Relaxed structures: Fm-3m Al(111) on Pm-3m TbHg(110)

20 cells of Al(111) on 7 of TbHg(110), with [01-1] along [2-21]; the film is strained by +0.3% and −1.7% in the plane and +0.8% along its normal. The learned potential PET-MAD placed the film on the substrate, for up to three pairs of terminations. DFT then relaxed up to 6 Å on each side of the interface, with the rest of the substrate held and the rest of the film rigid, and the same atoms of each slab alone.

The strained slab of Fm-3m Al(111) alone (Al120), relaxed in r2SCAN+rVV10:
120
Lattice="3.6946 10.45 0 -11.0839 5.225 0 0 0 25.6" pbc="T T F"
Al -2.521 1.64 7.006
Al 0.25 2.163 7.006
Al -4.369 3.73 7.006
Al -1.598 4.253 7.006
Al 1.173 4.775 7.006
Al -8.987 5.298 7.006
Al -6.216 5.82 7.006
Al -3.445 6.343 7.006
Al -0.674 6.865 7.006
Al 2.097 7.388 7.006
Al -8.063 7.91 7.006
Al -5.292 8.433 7.006
Al -2.521 8.955 7.006
Al 0.25 9.478 7.006
Al 3.021 10 7.006
Al -7.14 10.523 7.006
Al -4.369 11.045 7.006
Al -1.598 11.568 7.006
Al -6.216 13.135 7.006
Al -3.445 13.658 7.006
Al -0.983 1.123 9.336
Al -5.602 2.691 9.336
Al -2.831 3.213 9.336
Al -0.06 3.736 9.336
Al -7.449 4.781 9.336
Al -4.678 5.303 9.336
Al -1.907 5.826 9.336
Al 0.864 6.348 9.336
Al -9.296 6.871 9.336
Al -6.525 7.393 9.336
Al -3.754 7.916 9.336
Al -0.983 8.438 9.336
Al 1.788 8.961 9.336
Al -8.373 9.483 9.336
Al -5.602 10.006 9.336
Al -2.831 10.528 9.336
Al -0.06 11.051 9.336
Al -7.449 12.096 9.336
Al -4.678 12.618 9.336
Al -6.525 14.708 9.336
Al -4.071 2.182 11.644
Al -1.3 2.705 11.644
Al -5.919 4.272 11.644
Al -3.148 4.795 11.644
Al -0.377 5.317 11.644
Al -10.537 5.84 11.644
Al -7.766 6.362 11.644
Al -4.995 6.885 11.644
Al -2.224 7.407 11.644
Al 0.547 7.93 11.644
Al -9.613 8.452 11.644
Al -6.842 8.975 11.644
Al -4.071 9.497 11.644
Al -1.3 10.02 11.644
Al 1.471 10.542 11.644
Al -8.69 11.065 11.644
Al -5.919 11.587 11.644
Al -3.148 12.11 11.644
Al -7.766 13.677 11.644
Al -4.995 14.2 11.644
Al -2.532 1.66 13.957
Al 0.239 2.182 13.957
Al -4.379 3.75 13.957
Al -1.608 4.272 13.957
Al 1.163 4.795 13.957
Al -8.998 5.317 13.957
Al -6.227 5.84 13.957
Al -3.456 6.362 13.957
Al -0.685 6.885 13.957
Al 2.086 7.407 13.957
Al -8.074 7.93 13.957
Al -5.303 8.452 13.957
Al -2.532 8.975 13.957
Al 0.239 9.497 13.957
Al 3.01 10.02 13.957
Al -7.15 10.542 13.957
Al -4.379 11.065 13.957
Al -1.608 11.587 13.957
Al -6.227 13.155 13.957
Al -3.456 13.677 13.957
Al -0.997 1.144 16.265
Al -5.615 2.712 16.265
Al -2.845 3.235 16.265
Al -0.073 3.757 16.265
Al -7.463 4.802 16.265
Al -4.692 5.324 16.265
Al -1.921 5.847 16.265
Al 0.85 6.37 16.265
Al -9.31 6.892 16.265
Al -6.539 7.415 16.265
Al -3.768 7.937 16.265
Al -0.997 8.46 16.265
Al 1.774 8.982 16.265
Al -8.386 9.505 16.265
Al -5.615 10.027 16.265
Al -2.845 10.55 16.265
Al -0.074 11.072 16.265
Al -7.463 12.117 16.265
Al -4.692 12.639 16.265
Al -6.539 14.729 16.265
Al -4.085 2.191 18.594
Al -1.314 2.713 18.594
Al -5.932 4.281 18.594
Al -3.161 4.803 18.594
Al -0.39 5.326 18.594
Al -10.55 5.848 18.594
Al -7.779 6.371 18.594
Al -5.008 6.893 18.594
Al -2.237 7.416 18.594
Al 0.534 7.938 18.594
Al -9.627 8.461 18.594
Al -6.856 8.983 18.594
Al -4.085 9.506 18.594
Al -1.314 10.028 18.594
Al 1.457 10.551 18.594
Al -8.703 11.073 18.594
Al -5.932 11.596 18.594
Al -3.161 12.118 18.594
Al -7.779 13.686 18.594
Al -5.008 14.208 18.594
